Relaxed point defects in Pd4Ge (P-1)

Each is one defect in a periodic cell, named by the atoms that it adds and removes. Nearby atoms may have rearranged, and its site needn't be the most stable one. Unless it was free, the lattice is the bulk crystal's, which may come from another functional.

One interstitial N atom (Ge14NPd56), relaxed in PBEsol with the lattice free:
71
Lattice="-1.7588 7.1237 -6.0152 -3.79 -6.8484 -5.9951 -9.1727 2.169 5.9544" pbc="T T T"
Ge -6.965 0.45 -10.36
Pd -5.848 2.404 -9.014
Pd -6.584 -0.158 -7.985
Pd -4.098 4.473 -7.965
Ge -5.21 -2.316 -7.677
Ge -8.04 2.285 -7.709
Pd -7.238 -3.26 -6.603
Pd -10.081 1.374 -6.602
Pd -4.814 1.379 -6.606
Pd -2.393 6.071 -6.604
Pd -8.75 -0.964 -6.537
Pd -3.471 -0.942 -6.483
Pd -6.299 3.692 -6.534
Pd -12.724 1.191 -5.693
Pd -4.506 -3.405 -5.522
Pd -7.31 1.219 -5.545
Pd -8.783 3.516 -5.504
Pd -4.888 5.882 -5.546
Pd -6.009 -1.115 -5.433
Pd -3.593 3.516 -5.428
N -10.655 3.97 -4.746
Ge -8.037 -2.052 -4.374
Ge -5.621 2.635 -4.35
Ge -2.774 -2.026 -4.326
Ge -11.013 2.109 -4.314
Pd -6.683 -4.227 -4.066
Pd -9.388 0.323 -4.052
Pd -4.26 0.465 -4.061
Pd -12.355 5.099 -4.056
Pd -7.068 5.091 -4.098
Pd -1.857 5.091 -4.06
Pd -10.263 -2.151 -3.061
Pd -13.134 2.52 -3.068
Pd -5.385 7.199 -3.059
Pd -9.385 -4.767 -3.034
Pd -4.944 -2.109 -3.037
Pd -12.175 -0.056 -3.035
Pd -6.86 -0.07 -2.996
Pd -1.66 -0.074 -2.981
Pd -7.79 2.534 -3.045
Pd -2.555 2.545 -3.022
Pd -9.717 4.621 -2.995
Pd -4.482 4.584 -3.016
Pd -12.931 -2.576 -2.019
Pd -7.608 -2.628 -2.027
Pd -10.424 2.01 -1.968
Pd -5.203 2.027 -1.978
Pd -8.001 6.628 -1.989
Ge -9.085 -0.195 -1.684
Ge -3.836 -0.147 -1.69
Ge -11.947 4.392 -1.71
Ge -6.662 4.479 -1.725
Pd -9.819 -3.436 -0.622
Pd -11.14 -1.08 -0.631
Pd -5.84 -1.08 -0.618
Pd -8.691 3.612 -0.64
Pd -10.272 5.868 -0.585
Pd -7.396 1.215 -0.494
Pd -2.12 1.255 -0.506
Pd -8.375 -1.234 0.45
Pd -5.985 3.42 0.448
Pd -12.356 -3.562 0.523
Pd -4.643 1.083 0.548
Pd -11.212 3.398 0.464
Pd -9.919 1.056 0.561
Pd -7.487 5.752 0.555
Ge -9.551 4.885 1.605
Ge -6.635 0.151 1.654
Pd -8.218 2.701 1.878
Pd -8.818 0.135 2.952
Ge -7.826 2.118 4.229
